Relaxed structures from a DFT study of Al2O3 (R-3c); corundum-type structure, in shear on (11-20) along [1-100]

They can include metastable forms, forms that only their symmetry keeps from distorting, and reference structures, such as a clean host or a free molecule. Many lattices were held, and may come from another functional.

The crystal (Al2O3), relaxed in r2SCAN with its shear strain held at 1.4% and its other strains free:
{"group": "P-1", "cell": {"a": 4.727, "b": 4.757, "c": 5.121, "alpha": 62.46, "beta": 62.58, "gamma": 60.59}, "sites": [["Al", "2i", 0.1486, 0.1492, 0.5555], ["Al", "2i", 0.3523, 0.3504, 0.9445], ["O", "2i", 0.0562, 0.4443, 0.7496], ["O", "2i", 0.2497, 0.9443, 0.2493], ["O", "2i", 0.4436, 0.7498, 0.7497]]}

The crystal (Al2O3), relaxed in r2SCAN with its shear strain held at 3.5% and its other strains free:
{"group": "P-1", "cell": {"a": 4.682, "b": 4.764, "c": 5.116, "alpha": 62.58, "beta": 62.93, "gamma": 61.45}, "sites": [["Al", "2i", 0.1492, 0.1508, 0.5554], ["Al", "2i", 0.3534, 0.3483, 0.9446], ["O", "2i", 0.0562, 0.4451, 0.7489], ["O", "2i", 0.2492, 0.9451, 0.2482], ["O", "2i", 0.4433, 0.7495, 0.7492]]}

The crystal (Al2O3), relaxed in r2SCAN with its shear strain held at 7% and its other strains free:
{"group": "P-1", "cell": {"a": 4.606, "b": 4.787, "c": 5.11, "alpha": 62.67, "beta": 63.54, "gamma": 62.77}, "sites": [["Al", "2i", 0.1496, 0.1541, 0.5553], ["Al", "2i", 0.3559, 0.3446, 0.9444], ["O", "2i", 0.0569, 0.4465, 0.7472], ["O", "2i", 0.2485, 0.9464, 0.2461], ["O", "2i", 0.4426, 0.7491, 0.749]]}

The crystal (Al2O3), relaxed in r2SCAN with its shear strain held at 10.5% and its other strains free:
{"group": "P-1", "cell": {"a": 4.529, "b": 4.826, "c": 5.115, "alpha": 62.56, "beta": 64.17, "gamma": 63.93}, "sites": [["Al", "2i", 0.1497, 0.1584, 0.555], ["Al", "2i", 0.3596, 0.3406, 0.9439], ["O", "2i", 0.0586, 0.4475, 0.7447], ["O", "2i", 0.2477, 0.9479, 0.2438], ["O", "2i", 0.4417, 0.7486, 0.7491]]}

The crystal (Al2O3), relaxed in r2SCAN with its shear strain held at 14% and its other strains free:
{"group": "P-1", "cell": {"a": 4.451, "b": 4.879, "c": 5.133, "alpha": 62.2, "beta": 64.8, "gamma": 64.96}, "sites": [["Al", "2i", 0.1495, 0.1635, 0.5547], ["Al", "2i", 0.3652, 0.3361, 0.9421], ["O", "2i", 0.0622, 0.4479, 0.741], ["O", "2i", 0.2469, 0.9491, 0.2409], ["O", "2i", 0.4409, 0.7481, 0.7498]]}

The crystal (Al2O3), relaxed in r2SCAN with its shear strain held at 21% and its other strains free:
{"group": "P-1", "cell": {"a": 4.312, "b": 5.042, "c": 5.145, "alpha": 117.65, "beta": 91.28, "gamma": 113.54}, "sites": [["Al", "2i", 0.1489, 0.2674, 0.4445], ["Al", "2i", 0.3903, 0.7453, 0.0687], ["O", "2i", 0.0854, 0.8313, 0.276], ["O", "2i", 0.2424, 0.8188, 0.771], ["O", "2i", 0.4436, 0.5009, 0.2475]]}

The crystal (Al2O3), relaxed in r2SCAN with its shear strain held at 19.25% and its other strains free:
{"group": "P-1", "cell": {"a": 4.344, "b": 4.997, "c": 5.157, "alpha": 118.08, "beta": 91.27, "gamma": 113.87}, "sites": [["Al", "2i", 0.149, 0.2714, 0.4449], ["Al", "2i", 0.383, 0.7387, 0.0654], ["O", "2i", 0.078, 0.825, 0.2708], ["O", "2i", 0.2439, 0.8159, 0.7672], ["O", "2i", 0.4423, 0.5015, 0.2484]]}

The crystal (Al2O3), relaxed in r2SCAN with its shear strain held at 17.5% and its other strains free:
{"group": "P-1", "cell": {"a": 4.378, "b": 4.953, "c": 5.166, "alpha": 118.4, "beta": 91.31, "gamma": 114.22}, "sites": [["Al", "2i", 0.1491, 0.2752, 0.4452], ["Al", "2i", 0.3761, 0.7326, 0.0625], ["O", "2i", 0.0713, 0.8192, 0.2659], ["O", "2i", 0.2452, 0.8132, 0.7639], ["O", "2i", 0.4413, 0.5016, 0.249]]}

The crystal (Al2O3), relaxed in PBEsol with its shear strain held at 1.4% and its other strains free:
{"group": "P-1", "cell": {"a": 4.746, "b": 4.777, "c": 5.136, "alpha": 62.43, "beta": 62.55, "gamma": 60.59}, "sites": [["Al", "2i", 0.1484, 0.1489, 0.5562], ["Al", "2i", 0.3526, 0.3506, 0.9438], ["O", "2i", 0.0556, 0.4448, 0.7496], ["O", "2i", 0.2498, 0.9447, 0.2493], ["O", "2i", 0.444, 0.7498, 0.7497]]}

The crystal (Al2O3), relaxed in PBEsol with its shear strain held at 3.5% and its other strains free:
{"group": "P-1", "cell": {"a": 4.702, "b": 4.783, "c": 5.13, "alpha": 62.56, "beta": 62.89, "gamma": 61.45}, "sites": [["Al", "2i", 0.1489, 0.1505, 0.5562], ["Al", "2i", 0.3536, 0.3486, 0.9438], ["O", "2i", 0.0555, 0.4457, 0.749], ["O", "2i", 0.2494, 0.9454, 0.2482], ["O", "2i", 0.4436, 0.7496, 0.7492]]}

The crystal (Al2O3), relaxed in PBEsol with its shear strain held at 7% and its other strains free:
{"group": "P-1", "cell": {"a": 4.625, "b": 4.807, "c": 5.124, "alpha": 62.67, "beta": 63.5, "gamma": 62.76}, "sites": [["Al", "2i", 0.1494, 0.1538, 0.5561], ["Al", "2i", 0.3559, 0.345, 0.9437], ["O", "2i", 0.0557, 0.4472, 0.7474], ["O", "2i", 0.2489, 0.9468, 0.2463], ["O", "2i", 0.4426, 0.7492, 0.7489]]}

The crystal (Al2O3), relaxed in PBEsol with its shear strain held at 10.5% and its other strains free:
{"group": "P-1", "cell": {"a": 4.546, "b": 4.845, "c": 5.127, "alpha": 62.59, "beta": 64.14, "gamma": 63.93}, "sites": [["Al", "2i", 0.1496, 0.1578, 0.5558], ["Al", "2i", 0.3595, 0.3411, 0.9433], ["O", "2i", 0.0571, 0.4482, 0.745], ["O", "2i", 0.2484, 0.948, 0.244], ["O", "2i", 0.4413, 0.7488, 0.7491]]}

The crystal (Al2O3), relaxed in PBEsol with its shear strain held at 14% and its other strains free:
{"group": "P-1", "cell": {"a": 4.467, "b": 4.898, "c": 5.143, "alpha": 62.28, "beta": 64.77, "gamma": 64.95}, "sites": [["Al", "2i", 0.1494, 0.1627, 0.5556], ["Al", "2i", 0.3648, 0.3368, 0.9419], ["O", "2i", 0.0601, 0.4486, 0.7418], ["O", "2i", 0.2479, 0.9492, 0.2414], ["O", "2i", 0.4403, 0.7482, 0.7495]]}

The crystal (Al2O3), relaxed in PBEsol with its shear strain held at 21% and its other strains free:
{"group": "P-1", "cell": {"a": 4.322, "b": 5.053, "c": 5.175, "alpha": 118.07, "beta": 91.3, "gamma": 113.51}, "sites": [["Al", "2i", 0.1492, 0.2686, 0.4441], ["Al", "2i", 0.3868, 0.742, 0.067], ["O", "2i", 0.0789, 0.8267, 0.2725], ["O", "2i", 0.2448, 0.817, 0.7686], ["O", "2i", 0.441, 0.5009, 0.2479]]}

The crystal (Al2O3), relaxed in PBEsol with its shear strain held at 19.25% and its other strains free:
{"group": "P-1", "cell": {"a": 4.355, "b": 5.009, "c": 5.185, "alpha": 118.44, "beta": 91.31, "gamma": 113.84}, "sites": [["Al", "2i", 0.1492, 0.2724, 0.4444], ["Al", "2i", 0.3799, 0.7359, 0.0641], ["O", "2i", 0.0721, 0.8207, 0.2677], ["O", "2i", 0.246, 0.8142, 0.7653], ["O", "2i", 0.4401, 0.5011, 0.2486]]}

The crystal (Al2O3), relaxed in PBEsol with its shear strain held at 17.5% and its other strains free:
{"group": "P-1", "cell": {"a": 4.391, "b": 4.968, "c": 5.186, "alpha": 61.47, "beta": 65.41, "gamma": 65.79}, "sites": [["Al", "2i", 0.1491, 0.1687, 0.5556], ["Al", "2i", 0.3738, 0.3313, 0.9386], ["O", "2i", 0.0667, 0.4479, 0.7363], ["O", "2i", 0.2468, 0.9504, 0.2373], ["O", "2i", 0.4399, 0.7477, 0.7505]]}

The crystal (Al2O3), relaxed in RPBE with its shear strain held at 1.4% and its other strains free:
{"group": "P-1", "cell": {"a": 4.809, "b": 4.84, "c": 5.212, "alpha": 62.45, "beta": 62.59, "gamma": 60.59}, "sites": [["Al", "2i", 0.1484, 0.1489, 0.5564], ["Al", "2i", 0.3527, 0.3506, 0.9436], ["O", "2i", 0.0566, 0.4441, 0.7496], ["O", "2i", 0.2496, 0.9442, 0.2492], ["O", "2i", 0.4438, 0.7498, 0.7497]]}

The crystal (Al2O3), relaxed in RPBE with its shear strain held at 3.5% and its other strains free:
{"group": "P-1", "cell": {"a": 4.764, "b": 4.847, "c": 5.208, "alpha": 62.54, "beta": 62.92, "gamma": 61.45}, "sites": [["Al", "2i", 0.1489, 0.1506, 0.5564], ["Al", "2i", 0.3537, 0.3484, 0.9436], ["O", "2i", 0.057, 0.4447, 0.7488], ["O", "2i", 0.2489, 0.9452, 0.248], ["O", "2i", 0.4439, 0.7494, 0.7492]]}

The crystal (Al2O3), relaxed in RPBE with its shear strain held at 7% and its other strains free:
{"group": "P-1", "cell": {"a": 4.687, "b": 4.872, "c": 5.206, "alpha": 62.56, "beta": 63.53, "gamma": 62.75}, "sites": [["Al", "2i", 0.1491, 0.1543, 0.5563], ["Al", "2i", 0.3565, 0.3445, 0.9433], ["O", "2i", 0.0585, 0.4458, 0.7467], ["O", "2i", 0.2479, 0.9467, 0.2457], ["O", "2i", 0.4437, 0.7488, 0.749]]}

The crystal (Al2O3), relaxed in RPBE with its shear strain held at 10.5% and its other strains free:
{"group": "P-1", "cell": {"a": 4.609, "b": 4.916, "c": 5.215, "alpha": 62.33, "beta": 64.16, "gamma": 63.9}, "sites": [["Al", "2i", 0.1489, 0.1591, 0.556], ["Al", "2i", 0.361, 0.3401, 0.9422], ["O", "2i", 0.0615, 0.4466, 0.7435], ["O", "2i", 0.2467, 0.9483, 0.243], ["O", "2i", 0.4435, 0.7483, 0.7494]]}

The crystal (Al2O3), relaxed in RPBE with its shear strain held at 14% and its other strains free:
{"group": "P-1", "cell": {"a": 4.533, "b": 4.975, "c": 5.244, "alpha": 61.76, "beta": 64.84, "gamma": 64.89}, "sites": [["Al", "2i", 0.1484, 0.1652, 0.5555], ["Al", "2i", 0.3689, 0.3347, 0.9391], ["O", "2i", 0.0677, 0.4465, 0.7382], ["O", "2i", 0.2452, 0.9499, 0.2392], ["O", "2i", 0.4437, 0.7475, 0.7502]]}

The crystal (Al2O3), relaxed in RPBE with its shear strain held at 17.5% and its other strains free:
{"group": "P-1", "cell": {"a": 4.463, "b": 5.055, "c": 5.232, "alpha": 117.86, "beta": 91.28, "gamma": 114.3}, "sites": [["Al", "2i", 0.1478, 0.2722, 0.445], ["Al", "2i", 0.3821, 0.7393, 0.0672], ["O", "2i", 0.0803, 0.8264, 0.2711], ["O", "2i", 0.2424, 0.815, 0.7669], ["O", "2i", 0.4451, 0.5013, 0.248]]}

The crystal (Al2O3), relaxed in RPBE with its shear strain held at 21% and its other strains free:
{"group": "P-1", "cell": {"a": 4.399, "b": 5.155, "c": 5.216, "alpha": 117.01, "beta": 91.29, "gamma": 113.69}, "sites": [["Al", "2i", 0.1472, 0.2597, 0.4404], ["Al", "2i", 0.393, 0.7484, 0.0696], ["O", "2i", 0.0931, 0.8349, 0.2811], ["O", "2i", 0.2399, 0.8267, 0.7777], ["O", "2i", 0.4498, 0.5013, 0.2479]]}

The crystal (Al2O3), relaxed in RPBE with its shear strain held at 12.25% and its other strains free:
{"group": "P-1", "cell": {"a": 4.571, "b": 4.943, "c": 5.226, "alpha": 62.09, "beta": 64.5, "gamma": 64.42}, "sites": [["Al", "2i", 0.1487, 0.162, 0.5557], ["Al", "2i", 0.3646, 0.3375, 0.9408], ["O", "2i", 0.0643, 0.4466, 0.7411], ["O", "2i", 0.246, 0.9491, 0.2412], ["O", "2i", 0.4435, 0.7479, 0.7497]]}

The crystal (Al2O3), relaxed in RPBE with its shear strain held at 15.71% and its other strains free:
{"group": "P-1", "cell": {"a": 4.497, "b": 5.013, "c": 5.243, "alpha": 118.18, "beta": 91.29, "gamma": 114.7}, "sites": [["Al", "2i", 0.1481, 0.2757, 0.4445], ["Al", "2i", 0.3745, 0.7319, 0.0634], ["O", "2i", 0.0729, 0.8198, 0.2657], ["O", "2i", 0.2441, 0.8129, 0.7636], ["O", "2i", 0.4442, 0.5018, 0.249]]}
